Relaxed structures: Cmcm YBO3(100) on I-42d CuGaS2(110)

2 cells of YBO3(100) on 3 of CuGaS2(110), with [010] along [1-11]; the film is strained by +3.8% and −1.4% in the plane and −1.2% along its normal. The learned potential PET-MAD placed the film on the substrate, for up to three pairs of terminations. DFT then relaxed up to 6 Å on each side of the interface, with the rest of the substrate held and the rest of the film rigid, and the same atoms of each slab alone.

The interface (48 B, 36 Cu, 36 Ga, 144 O, 72 S and 48 Y atoms), relaxed in r2SCAN+rVV10:
384
Lattice="6.4373 0 0 0.2435 18.2918 0 0 0 57.6" pbc="T T F"
S 3.248 2.337 7.026
S 1.183 8.434 7.026
S 5.556 14.531 7.026
S 5.389 5.406 7.35
S 3.324 11.504 7.35
S 1.26 17.601 7.35
Ga 2.929 0.373 7.871
Cu 5.068 3.237 7.879
Ga 0.864 6.47 7.871
Cu 3.003 9.334 7.879
Ga 5.237 12.568 7.871
Cu 0.939 15.431 7.879
Cu 2.353 2.87 9.047
Cu 0.289 8.968 9.047
Cu 4.661 15.065 9.047
S 2.195 5.25 9.226
Ga 4.312 6.092 9.223
S 6.568 11.347 9.226
Ga 2.247 12.189 9.223
S 4.503 17.445 9.226
Ga 6.62 18.287 9.223
S 0.088 2.283 9.258
S 4.461 8.38 9.258
S 2.397 14.477 9.258
S 3.263 2.287 11.092
Ga 5.424 3.061 11.102
S 5.42 5.346 11.109
Cu 1.143 6.093 11.087
S 1.199 8.384 11.092
Ga 3.359 9.158 11.102
S 3.355 11.443 11.109
Cu 5.516 12.19 11.087
S 5.572 14.482 11.092
Ga 1.295 15.255 11.102
S 1.29 17.541 11.109
Cu 3.451 18.287 11.087
Cu 0 0 12.978
S 6.467 2.285 12.98
Ga 2.186 3.049 12.978
S 2.218 5.337 12.976
Cu 4.373 6.097 12.978
S 4.402 8.382 12.98
Ga 0.122 9.146 12.978
S 0.153 11.434 12.976
Cu 2.308 12.194 12.978
S 2.337 14.48 12.98
Ga 4.495 15.243 12.978
S 4.526 17.531 12.976
Ga 3.219 0 14.854
S 3.25 2.288 14.855
Cu 5.405 3.049 14.854
S 5.434 5.334 14.852
Ga 1.154 6.097 14.854
S 1.185 8.385 14.855
Cu 3.34 9.146 14.854
S 3.37 11.431 14.852
Ga 5.527 12.194 14.854
S 5.558 14.482 14.855
Cu 1.276 15.243 14.854
S 1.305 17.528 14.852
Ga 0 0 16.73
S 0.031 2.288 16.728
Cu 2.186 3.049 16.73
S 2.216 5.334 16.731
Ga 4.373 6.097 16.73
S 4.404 8.385 16.728
Cu 0.122 9.146 16.73
S 6.588 11.431 16.731
Ga 2.308 12.194 16.73
S 2.34 14.482 16.728
Cu 4.495 15.243 16.73
S 4.524 17.528 16.731
Cu 3.219 0 18.605
S 3.248 2.285 18.604
Ga 5.405 3.049 18.605
S 5.436 5.337 18.607
Cu 1.154 6.097 18.605
S 1.183 8.382 18.604
Ga 3.34 9.146 18.605
S 3.372 11.434 18.607
Cu 5.527 12.194 18.605
S 5.556 14.48 18.604
Ga 1.276 15.243 18.605
S 1.307 17.531 18.607
Cu 0 0 20.481
S 6.467 2.285 20.483
Ga 2.186 3.049 20.481
S 2.218 5.337 20.479
Cu 4.373 6.097 20.481
S 4.402 8.382 20.483
Ga 0.122 9.146 20.481
S 0.153 11.434 20.479
Cu 2.308 12.194 20.481
S 2.337 14.48 20.483
Ga 4.495 15.243 20.481
S 4.526 17.531 20.479
Ga 3.219 0 22.357
S 3.25 2.288 22.359
Cu 5.405 3.049 22.357
S 5.434 5.334 22.355
Ga 1.154 6.097 22.357
S 1.185 8.385 22.359
Cu 3.34 9.146 22.357
S 3.37 11.431 22.355
Ga 5.527 12.194 22.357
S 5.558 14.482 22.359
Cu 1.276 15.243 22.357
S 1.305 17.528 22.355
Ga 0.025 0.061 24.201
S 0.059 2.34 24.177
S 2.218 5.316 24.244
Ga 4.37 6.111 24.241
S 4.509 8.4 24.187
S 6.584 11.425 24.206
Ga 2.299 12.175 24.226
Cu 4.415 15.248 24.215
S 4.559 17.555 24.243
Cu 2.245 3.018 24.344
Cu 0.225 9.148 24.269
S 2.247 14.46 24.259
Ga 5.403 3.144 26.032
S 1.434 8.245 25.976
Cu 5.446 12.337 25.951
Ga 1.021 15.251 26.039
S 1.496 17.491 25.951
Ga 3.547 9.123 26.117
S 3.393 11.433 26.097
Cu 3.448 0.074 26.203
S 5.347 5.418 26.191
Cu 1.216 5.944 26.22
S 3.292 2.362 26.327
S 5.281 14.575 26.257
Cu 6.193 0.047 27.283
S 0.265 2.214 27.593
S 0.155 11.379 27.645
Cu 2.095 12.451 27.614
Cu 3.842 6.183 27.786
Ga 0.529 9.192 27.774
S 4.715 8.425 27.98
S 1.915 14.627 28.047
Ga 3.98 15.573 27.997
S 4.609 17.715 28.23
S 1.78 5.295 28.312
Ga 2.556 3.125 28.435
O 1.52 8.515 29.276
O 4.001 3.554 29.812
O 4.297 15.252 29.843
O 1.996 1.686 29.909
O 2.106 17.328 29.938
O 4.125 6.145 30.01
Y 6.197 7.086 30.034
O 4.252 12.729 29.971
Y 6.523 16.359 30.006
Y 6.153 2.575 30.108
O 1.879 10.828 30.157
Y 6.266 11.767 30.206
B 1.479 9.492 30.395
B 1.611 0.326 30.477
B 4.378 4.834 30.504
B 4.589 13.988 30.514
O 0.105 0.386 30.62
O 5.872 4.765 30.633
O 6.407 9.444 30.64
O 6.098 14.077 30.646
O 2.145 9.028 31.647
Y 3.092 11.807 31.741
O 2.244 0.337 31.847
O 0.965 6.132 31.808
Y 3.202 16.346 31.753
O 5.285 17.291 31.807
B 5.714 0.304 31.857
O 4.987 1.584 31.878
Y 2.972 2.54 31.857
O 0.973 3.546 31.884
O 3.754 4.737 31.862
B 0.275 4.83 31.864
Y 3.079 7.014 31.887
O 5.043 8.1 31.947
B 5.714 9.421 31.923
B 0.442 14.067 31.91
O 3.91 14.091 31.853
O 1.171 15.347 31.888
O 5.035 10.719 32
O 1.097 12.776 31.954
O 0.109 0.306 33.081
O 5.884 4.856 33.093
B 1.698 9.341 33.087
O 0.203 9.41 33.095
O 6.011 14.072 33.114
B 1.606 0.294 33.204
B 4.397 4.812 33.222
B 4.516 14.061 33.224
O 2.154 10.627 33.609
Y 6.282 7.155 33.75
O 1.964 1.563 33.83
Y 6.214 2.562 33.781
O 4.02 6.088 33.806
O 2.053 8.112 33.804
Y 6.323 11.72 33.756
O 4.155 12.792 33.844
O 4.176 15.335 33.825
Y 6.408 16.304 33.751
O 2.194 17.32 33.8
O 4.054 3.564 33.861
O 5.186 1.537 35.465
Y 2.994 2.563 35.537
O 0.804 3.589 35.464
O 0.832 6.12 35.467
Y 3.055 7.136 35.544
O 5.276 8.153 35.466
O 5.308 10.682 35.465
Y 3.116 11.709 35.537
O 0.925 12.735 35.464
O 0.954 15.266 35.467
Y 3.177 16.282 35.544
O 5.397 17.299 35.466
B 4.811 0.275 36.086
B 1.177 4.851 36.085
B 4.933 9.421 36.086
B 1.299 13.997 36.085
O 3.318 0.278 36.205
O 2.669 4.848 36.205
O 3.44 9.424 36.205
O 2.791 13.994 36.205
B 2.475 0.281 37.437
O 5.448 0.276 37.437
O 1.782 1.573 37.438
Y 6.212 2.563 37.437
O 4.208 3.555 37.437
O 0.54 4.849 37.436
B 3.512 4.845 37.437
O 4.239 6.127 37.436
Y 6.275 7.135 37.437
O 1.869 8.145 37.435
B 2.597 9.427 37.437
O 5.57 9.422 37.437
O 1.904 10.719 37.438
Y 6.333 11.709 37.437
O 4.33 12.701 37.437
O 0.661 13.995 37.436
B 3.634 13.991 37.437
O 4.361 15.273 37.436
Y 6.397 16.281 37.437
O 1.991 17.291 37.435
O 3.318 0.277 38.668
O 2.669 4.848 38.668
O 3.44 9.423 38.668
O 2.791 13.994 38.668
B 4.81 0.275 38.788
B 1.177 4.85 38.788
B 4.932 9.421 38.788
B 1.298 13.996 38.788
Y 2.994 2.564 39.338
Y 3.055 7.135 39.328
Y 3.116 11.71 39.338
Y 3.177 16.281 39.328
O 5.185 1.536 39.41
O 0.803 3.589 39.409
O 0.832 6.118 39.406
O 5.277 8.153 39.405
O 5.307 10.682 39.41
O 0.925 12.735 39.409
O 0.954 15.264 39.406
O 5.399 17.299 39.405
O 1.968 1.537 41.053
Y 6.213 2.563 41.125
O 4.022 3.589 41.053
O 4.051 6.12 41.056
Y 6.274 7.136 41.133
O 2.057 8.153 41.055
O 2.089 10.682 41.053
Y 6.335 11.709 41.125
O 4.144 12.735 41.053
O 4.173 15.266 41.056
Y 6.396 16.282 41.133
O 2.179 17.299 41.055
B 1.592 0.275 41.674
B 4.396 4.851 41.674
B 1.714 9.421 41.674
B 4.518 13.997 41.674
O 0.1 0.278 41.794
O 5.888 4.848 41.794
O 0.222 9.424 41.794
O 6.01 13.994 41.794
O 2.229 0.276 43.026
B 5.694 0.281 43.025
O 5.001 1.573 43.027
Y 2.993 2.563 43.025
O 0.99 3.555 43.025
B 0.294 4.845 43.025
O 3.758 4.849 43.025
O 1.02 6.127 43.025
Y 3.056 7.135 43.026
O 5.088 8.145 43.024
O 2.351 9.422 43.026
B 5.816 9.427 43.025
O 5.123 10.719 43.027
Y 3.115 11.709 43.025
O 1.112 12.701 43.025
B 0.415 13.991 43.025
O 3.88 13.995 43.025
O 1.142 15.273 43.025
Y 3.178 16.281 43.026
O 5.209 17.291 43.024
O 0.099 0.277 44.257
O 5.888 4.848 44.257
O 0.221 9.423 44.257
O 6.01 13.994 44.257
B 1.592 0.275 44.377
B 4.395 4.85 44.376
B 1.714 9.421 44.377
B 4.517 13.996 44.376
Y 6.213 2.564 44.927
Y 6.274 7.135 44.917
Y 6.335 11.71 44.927
Y 6.396 16.281 44.917
O 1.967 1.536 44.998
O 4.022 3.589 44.998
O 4.051 6.118 44.995
O 2.058 8.153 44.994
O 2.088 10.682 44.998
O 4.144 12.735 44.998
O 4.172 15.264 44.995
O 2.18 17.299 44.994
O 0.815 3.59 46.647
O 0.936 12.736 46.647
O 5.174 1.535 46.65
Y 2.995 2.563 46.67
O 0.843 6.123 46.658
Y 3.055 7.136 46.68
O 5.267 8.149 46.656
O 5.296 10.681 46.65
Y 3.116 11.709 46.67
O 0.965 15.268 46.658
Y 3.176 16.282 46.68
O 5.389 17.295 46.656
B 4.82 0.274 47.275
B 1.168 4.85 47.275
B 4.941 9.42 47.275
B 1.289 13.995 47.275
O 3.307 0.276 47.397
O 2.681 4.847 47.396
O 3.428 9.421 47.397
O 2.803 13.993 47.396
B 2.444 0.284 48.581
O 5.414 0.278 48.65
O 1.781 1.598 48.58
O 4.214 3.536 48.579
B 3.545 4.845 48.579
O 4.243 6.145 48.579
O 1.864 8.133 48.581
B 2.566 9.43 48.581
O 5.536 9.424 48.65
O 1.903 10.744 48.58
O 4.336 12.682 48.579
B 3.666 13.991 48.579
O 4.365 15.291 48.579
O 1.985 17.279 48.581
O 0.575 4.846 48.651
O 0.697 13.991 48.651
Y 6.214 2.564 48.815
Y 6.274 7.137 48.786
Y 6.335 11.709 48.815
Y 6.396 16.283 48.786
O 3.169 0.28 49.885
O 2.821 4.846 49.884
O 3.291 9.426 49.885
O 2.943 13.992 49.884
B 4.732 0.27 50.009
B 1.256 4.857 50.011
B 4.854 9.416 50.009
B 1.377 14.003 50.011
Y 2.998 2.568 50.257
Y 3.054 7.137 50.251
Y 3.12 11.714 50.257
Y 3.176 16.283 50.251
O 5.008 1.567 50.573
O 0.981 3.561 50.575
O 1.014 6.165 50.556
O 5.097 8.109 50.555
O 5.13 10.713 50.573
O 1.102 12.707 50.575
O 1.136 15.311 50.556
O 5.219 17.254 50.555

The strained slab of Cmcm YBO3(100) alone (48 B, 144 O and 48 Y atoms), relaxed in r2SCAN+rVV10:
240
Lattice="6.4373 0 0 0.2435 18.2918 0 0 0 34.56" pbc="T T F"
O 1.792 1.585 6.944
O 4.202 3.574 6.943
O 1.913 10.73 6.944
O 4.324 12.72 6.943
O 4.235 6.183 6.962
O 1.88 8.121 6.962
O 4.357 15.329 6.962
O 2.002 17.267 6.962
Y 6.216 2.58 7.256
Y 6.276 7.152 7.259
Y 6.338 11.725 7.256
Y 6.398 16.298 7.259
B 1.519 0.285 7.506
B 4.475 4.873 7.507
B 1.64 9.431 7.506
B 4.597 14.019 7.507
O 6.394 0.296 7.644
O 6.037 4.863 7.644
O 6.516 9.441 7.644
O 6.158 14.009 7.644
Y 2.997 2.579 8.714
Y 3.058 7.152 8.743
Y 3.119 11.725 8.714
Y 3.179 16.298 8.743
O 2.202 0.296 8.869
B 5.667 0.299 8.937
O 5 1.611 8.938
O 0.994 3.548 8.939
B 0.327 4.86 8.938
O 3.791 4.862 8.869
O 1.027 6.159 8.937
O 5.088 8.146 8.937
O 2.324 9.441 8.869
B 5.788 9.445 8.937
O 5.122 10.757 8.938
O 1.116 12.694 8.939
B 0.448 14.006 8.937
O 3.913 14.008 8.869
O 1.149 15.305 8.937
O 5.209 17.292 8.937
O 0.092 0.293 10.123
O 5.902 4.865 10.124
O 0.214 9.439 10.123
O 6.024 14.011 10.123
B 1.61 0.291 10.242
B 4.384 4.867 10.242
B 1.731 9.437 10.242
B 4.506 14.013 10.242
Y 6.215 2.579 10.841
Y 6.276 7.152 10.831
Y 6.337 11.725 10.841
Y 6.398 16.298 10.831
O 1.958 1.555 10.866
O 4.035 3.604 10.866
O 4.062 6.142 10.855
O 2.053 8.162 10.856
O 2.08 10.701 10.865
O 4.157 12.749 10.866
O 4.184 15.288 10.855
O 2.175 17.308 10.856
O 5.189 1.552 12.514
O 0.806 3.605 12.514
O 0.835 6.135 12.517
O 5.278 8.169 12.516
O 5.311 10.698 12.514
O 0.928 12.751 12.514
O 0.956 15.281 12.517
O 5.4 17.314 12.516
Y 2.997 2.579 12.586
Y 3.058 7.152 12.594
Y 3.118 11.725 12.586
Y 3.179 16.298 12.594
B 4.813 0.291 13.135
B 1.18 4.867 13.135
B 4.935 9.437 13.135
B 1.301 14.013 13.135
O 3.321 0.294 13.255
O 2.672 4.864 13.255
O 3.443 9.44 13.255
O 2.793 14.01 13.255
B 2.478 0.297 14.486
O 5.45 0.292 14.487
O 1.785 1.589 14.488
Y 6.214 2.579 14.486
O 4.211 3.571 14.486
O 0.542 4.865 14.486
B 3.515 4.861 14.486
O 4.241 6.143 14.486
Y 6.277 7.151 14.486
O 1.871 8.161 14.485
B 2.6 9.442 14.486
O 5.572 9.438 14.487
O 1.907 10.735 14.488
Y 6.336 11.725 14.486
O 4.333 12.717 14.486
O 0.664 14.011 14.486
B 3.637 14.007 14.486
O 4.363 15.288 14.486
Y 6.399 16.297 14.486
O 1.993 17.307 14.485
O 3.32 0.293 15.717
O 2.671 4.864 15.718
O 3.442 9.439 15.717
O 2.793 14.01 15.718
B 4.813 0.291 15.838
B 1.179 4.866 15.837
B 4.935 9.437 15.838
B 1.301 14.012 15.837
Y 2.997 2.58 16.388
Y 3.058 7.151 16.378
Y 3.118 11.726 16.388
Y 3.179 16.297 16.378
O 5.188 1.552 16.459
O 0.806 3.605 16.459
O 0.834 6.134 16.456
O 5.279 8.169 16.455
O 5.309 10.698 16.459
O 0.927 12.75 16.459
O 0.956 15.28 16.456
O 5.401 17.314 16.455
O 1.97 1.552 18.103
O 4.025 3.605 18.103
O 4.053 6.135 18.106
O 2.06 8.169 18.105
O 2.092 10.698 18.103
O 4.146 12.751 18.103
O 4.175 15.281 18.106
O 2.181 17.314 18.105
Y 6.215 2.579 18.175
Y 6.276 7.152 18.183
Y 6.337 11.725 18.175
Y 6.398 16.298 18.183
B 1.595 0.291 18.724
B 4.398 4.867 18.723
B 1.716 9.437 18.724
B 4.52 14.013 18.723
O 0.102 0.294 18.844
O 5.89 4.864 18.844
O 0.224 9.44 18.844
O 6.012 14.01 18.844
O 2.232 0.292 20.076
B 5.697 0.297 20.075
O 5.003 1.589 20.076
Y 2.995 2.579 20.075
O 0.992 3.571 20.075
B 0.296 4.861 20.075
O 3.761 4.865 20.074
O 1.022 6.143 20.075
Y 3.059 7.151 20.075
O 5.09 8.161 20.074
O 2.353 9.438 20.076
B 5.818 9.442 20.075
O 5.125 10.735 20.076
Y 3.117 11.725 20.075
O 1.114 12.717 20.075
B 0.418 14.007 20.075
O 3.882 14.011 20.074
O 1.144 15.288 20.075
Y 3.181 16.297 20.075
O 5.212 17.307 20.074
O 0.102 0.293 21.306
O 5.89 4.864 21.306
O 0.223 9.439 21.306
O 6.012 14.01 21.306
B 1.594 0.291 21.426
B 4.398 4.866 21.426
B 1.716 9.437 21.426
B 4.519 14.012 21.426
O 1.969 1.552 22.048
Y 6.215 2.58 21.977
O 4.024 3.605 22.047
O 4.053 6.134 22.045
Y 6.276 7.151 21.967
O 2.061 8.169 22.044
O 2.091 10.698 22.048
Y 6.337 11.726 21.977
O 4.146 12.75 22.047
O 4.175 15.28 22.045
Y 6.398 16.297 21.967
O 2.183 17.314 22.044
O 5.177 1.551 23.7
Y 2.997 2.579 23.72
O 0.817 3.606 23.697
O 0.846 6.138 23.707
Y 3.057 7.152 23.73
O 5.269 8.165 23.706
O 5.298 10.697 23.7
Y 3.119 11.725 23.72
O 0.939 12.752 23.697
O 0.968 15.284 23.707
Y 3.179 16.298 23.73
O 5.391 17.311 23.706
B 4.822 0.29 24.324
B 1.17 4.865 24.324
B 4.944 9.436 24.324
B 1.292 14.011 24.324
O 3.309 0.291 24.447
O 2.684 4.863 24.446
O 3.431 9.437 24.447
O 2.805 14.009 24.446
B 2.447 0.3 25.631
O 1.783 1.614 25.63
O 4.216 3.552 25.629
B 3.547 4.861 25.629
O 4.245 6.161 25.629
O 1.866 8.149 25.631
B 2.568 9.446 25.631
O 1.905 10.76 25.63
O 4.338 12.698 25.629
B 3.669 14.007 25.629
O 4.367 15.307 25.629
O 1.988 17.295 25.631
O 5.417 0.294 25.7
O 0.577 4.861 25.701
O 5.538 9.44 25.7
O 0.699 14.007 25.701
Y 6.276 7.153 25.836
Y 6.398 16.299 25.836
Y 6.216 2.579 25.865
Y 6.338 11.725 25.865
O 3.171 0.296 26.934
O 2.824 4.862 26.934
O 3.293 9.442 26.934
O 2.946 14.008 26.934
B 4.735 0.286 27.059
B 1.258 4.873 27.061
B 4.856 9.432 27.059
B 1.38 14.019 27.061
Y 3 2.583 27.307
Y 3.057 7.153 27.301
Y 3.122 11.729 27.307
Y 3.179 16.299 27.301
O 5.011 1.583 27.623
O 0.983 3.577 27.625
O 1.017 6.181 27.606
O 5.1 8.124 27.604
O 5.132 10.729 27.623
O 1.105 12.723 27.625
O 1.139 15.327 27.606
O 5.221 17.27 27.604
